Relaxed surfaces of ZnMgAs2 (Pca21)

Miller indices refer to the conventional cell with roughly a = 7.5 Å, b = 5.8 Å, c = 7.8 Å. A slab's termination, or an adsorbate's site, needn't be the most stable one. Unless it was free, the lattice is the bulk crystal's, which may come from another functional.

A (100) slab (16 As, 8 Mg and 8 Zn atoms), relaxed in r2SCAN+rVV10:
32
Lattice="5.6182 0 0 0 7.6868 0 0 0 27.8566" pbc="T T F"
As 3.26 3.137 7.236
As 0.627 0.514 7.584
Mg 1.628 5.133 7.656
Zn 4.56 6.61 8.292
As 4.966 4.236 8.674
Zn 1.415 2.586 8.89
As 2.275 7.146 9.137
Mg 4.171 1.521 9.222
Mg 3.889 4.96 10.981
As 2.147 2.97 11.314
Zn 1.207 6.664 11.331
As 5.01 0.69 11.638
As 0.53 4.485 12.355
As 3.384 6.898 12.729
Zn 4.291 2.786 12.826
Mg 1.577 1.16 13.16
Mg 1.577 5.003 14.697
Zn 4.291 6.629 15.031
As 3.384 3.054 15.128
As 0.53 0.642 15.502
As 5.01 4.534 16.219
Zn 1.207 2.821 16.526
As 2.147 6.814 16.543
Mg 3.889 1.116 16.875
Mg 4.171 5.364 18.635
As 2.275 3.303 18.719
Zn 1.415 6.429 18.967
As 4.966 0.392 19.183
Zn 4.56 2.767 19.564
Mg 1.628 1.289 20.201
As 0.627 4.357 20.272
As 3.26 6.981 20.62

A (111) slab (24 As, 12 Mg and 12 Zn atoms), relaxed in r2SCAN+rVV10 with the first 19 atoms held:
48
Lattice="9.4281 0 0 3.3479 8.9131 0 0 0 25.8903" pbc="T T F"
Zn 5.021 1.756 10.948
Mg 9.633 8.044 11.051
Zn 9.559 1.636 11.152
Zn 3.217 5.748 11.739
As 12.143 8.213 11.775
Zn 7.755 5.628 11.943
As 6.331 3.54 12.143
As 10.167 5.126 12.347
As 6.445 7.541 12.919
As 4.936 0.235 13.088
As 10.061 2.868 13.287
Mg 3.143 2.154 13.493
As 4.492 4.471 13.463
Mg 7.574 1.961 13.822
As 12.038 8.493 14.204
Mg 11.282 5.954 14.613
Zn 5.021 8.385 14.839
Mg 6.285 5.76 14.942
Zn 9.559 8.265 15.043
As 2.801 1.506 7.518
Mg 0.382 0.972 8.13
As 9.633 5.869 8.054
As 4.171 7.231 8.072
Zn 6.529 8.169 8.208
Zn 11.104 7.688 8.31
Zn 4.601 2.762 8.444
As 6.466 1.07 8.936
As 8.336 2.638 9.274
As 4.038 5.144 9.397
As 7.917 6.749 9.573
Mg 6.588 4.511 9.671
Mg 10.866 4.313 9.782
As 2.585 1.745 10.1
Mg 5.127 7.994 10.67
Zn 9.261 3.34 15.689
Zn 4.434 3.214 15.797
As 8.776 5.896 15.793
As 2.925 1.261 16.122
As 6.796 2.737 16.271
As 3.28 5.132 16.71
As 4.95 6.916 17.039
Mg 12.576 8.901 17.172
As 6.687 0.488 17.254
Mg 7.707 8.294 17.374
As 1.091 2.208 17.468
Mg 6.639 4.864 17.827
Zn 10.739 4.612 17.95
As 8.836 6.054 18.321

A (010) slab (16 As, 8 Mg and 8 Zn atoms), relaxed in r2SCAN+rVV10:
32
Lattice="7.5713 0 0 0 7.6868 0 0 0 24.3993" pbc="T T F"
As 4.111 3.083 6.825
As 7.246 6.926 6.825
Zn 2.815 1.441 7.955
Zn 0.971 5.285 7.955
Mg 6.227 2.562 8.286
Mg 5.129 6.406 8.286
As 0.573 0.711 8.644
As 3.213 4.554 8.644
As 4.438 0.727 9.936
As 6.919 4.57 9.936
Mg 2.733 2.716 10.586
Mg 1.053 6.559 10.586
Zn 6.736 1.016 10.932
Zn 4.621 4.86 10.932
As 0.38 3.119 11.616
As 3.406 6.963 11.616
As 4.165 3.119 12.783
As 7.192 6.963 12.783
Zn 2.951 1.016 13.468
Zn 0.835 4.86 13.468
Mg 6.518 2.716 13.813
Mg 4.839 6.559 13.813
As 0.652 0.727 14.463
As 3.133 4.57 14.463
As 4.359 0.711 15.756
As 6.998 4.554 15.756
Mg 2.442 2.562 16.113
Mg 1.344 6.406 16.113
Zn 6.601 1.441 16.445
Zn 4.756 5.285 16.445
As 0.325 3.083 17.574
As 3.46 6.926 17.574

A (100) slab (24 As, 12 Mg and 12 Zn atoms), relaxed in r2SCAN+rVV10 with the first 18 atoms held:
48
Lattice="5.6182 0 0 0 7.6868 0 0 0 35.4279" pbc="T T F"
Mg 1.642 1.176 13.125
Mg 1.642 5.02 14.731
As 3.408 3.037 15.101
Zn 4.361 6.652 15.052
As 0.579 0.665 15.463
As 5.04 4.508 16.18
As 2.21 6.881 16.542
Zn 1.257 2.808 16.591
Mg 3.976 1.176 16.911
Mg 3.976 5.02 18.517
Zn 1.257 6.652 18.837
As 2.21 3.037 18.886
As 5.04 0.665 19.248
As 0.579 4.508 19.965
As 3.408 6.881 20.327
Zn 4.361 2.808 20.376
Mg 1.642 1.176 20.697
Mg 1.642 5.02 22.303
As 3.306 3.15 7.235
As 0.671 0.516 7.589
Mg 1.674 5.147 7.659
Zn 4.603 6.616 8.302
As 5.013 4.241 8.677
Zn 1.457 2.595 8.882
As 2.319 7.156 9.148
Mg 4.215 1.529 9.22
Mg 3.953 4.973 10.99
As 2.197 2.992 11.297
Zn 1.258 6.658 11.341
As 5.056 0.681 11.633
As 0.585 4.485 12.378
As 3.434 6.898 12.744
Zn 4.339 2.783 12.805
Zn 4.339 6.626 22.623
As 3.434 3.055 22.684
As 0.585 0.641 23.05
As 5.056 4.525 23.795
Zn 1.258 2.814 24.087
As 2.197 6.835 24.131
Mg 3.953 1.13 24.438
Mg 4.215 5.372 26.208
As 2.319 3.313 26.28
Zn 1.457 6.439 26.546
As 5.013 0.398 26.751
Zn 4.603 2.773 27.126
Mg 1.674 1.303 27.769
As 0.671 4.359 27.839
As 3.306 6.994 28.193

A (111) slab (40 As, 20 Mg and 20 Zn atoms), relaxed in r2SCAN+rVV10 with the first 31 atoms held:
80
Lattice="9.4281 0 0 3.3479 8.9131 0 0 0 33.6723" pbc="T T F"
As 4.936 0.235 13.088
As 10.061 2.868 13.287
Mg 3.143 2.154 13.493
As 4.492 4.471 13.463
Mg 7.574 1.961 13.822
As 12.038 8.493 14.204
Mg 11.282 5.954 14.613
Zn 5.021 8.385 14.839
Mg 6.285 5.76 14.942
Zn 9.559 8.265 15.043
Zn 9.297 3.464 15.63
As 8.795 5.929 15.666
Zn 4.407 3.344 15.834
As 2.983 1.256 16.034
As 6.819 2.842 16.238
As 3.097 5.257 16.81
As 4.936 6.864 16.979
As 6.713 0.584 17.178
As 1.144 2.187 17.354
Mg 12.571 8.784 17.384
Mg 7.574 8.591 17.713
As 8.69 6.209 18.095
Mg 7.934 3.67 18.504
Zn 11.101 6.101 18.73
Mg 2.937 3.477 18.833
Zn 6.211 5.981 18.934
Zn 5.949 1.18 19.521
As 5.447 3.645 19.557
Zn 1.059 1.06 19.725
As 2.983 7.885 19.925
As 3.471 0.558 20.129
As 2.797 1.538 7.52
As 9.616 5.918 8.03
As 4.192 7.277 8.099
Mg 0.398 1.018 8.224
Zn 6.571 8.216 8.228
Zn 11.128 7.702 8.292
Zn 4.566 2.812 8.48
As 6.442 1.134 8.906
As 8.304 2.696 9.296
As 4.023 5.177 9.399
As 7.928 6.774 9.594
Mg 10.858 4.336 9.729
Mg 6.567 4.577 9.731
As 2.562 1.8 10.114
Mg 5.118 8.083 10.682
Zn 5.03 1.772 10.981
Mg 9.623 8.17 10.972
Zn 9.378 1.686 11.234
Zn 3.238 5.718 11.749
As 12.119 8.195 11.752
Zn 7.827 5.678 12.04
As 6.358 3.568 12.172
As 10.216 5.094 12.299
As 6.432 7.557 12.904
As 9.195 3.038 20.686
As 11.064 4.597 20.891
As 6.677 7.208 21.067
As 10.549 8.768 21.219
Mg 9.181 6.433 21.349
Mg 4.177 6.288 21.603
As 5.324 3.907 21.981
Mg 4.558 1.344 22.455
Mg 8.935 1.267 22.591
Zn 7.752 3.858 22.648
Zn 2.925 3.744 22.935
Zn 5.862 7.707 23.451
As 2.015 1.351 23.554
Zn 10.508 7.571 23.586
As 8.995 5.626 23.952
As 3.426 7.067 24.053
As 6.014 0.562 24.538
As 7.659 2.385 24.795
Mg 5.842 4.356 24.934
As 3.313 4.865 25.132
Mg 10.419 3.721 25.175
As 7.127 6.58 25.238
Mg 9.305 0.315 25.534
Zn 3.999 0.066 25.724
As 2.077 1.469 26.088
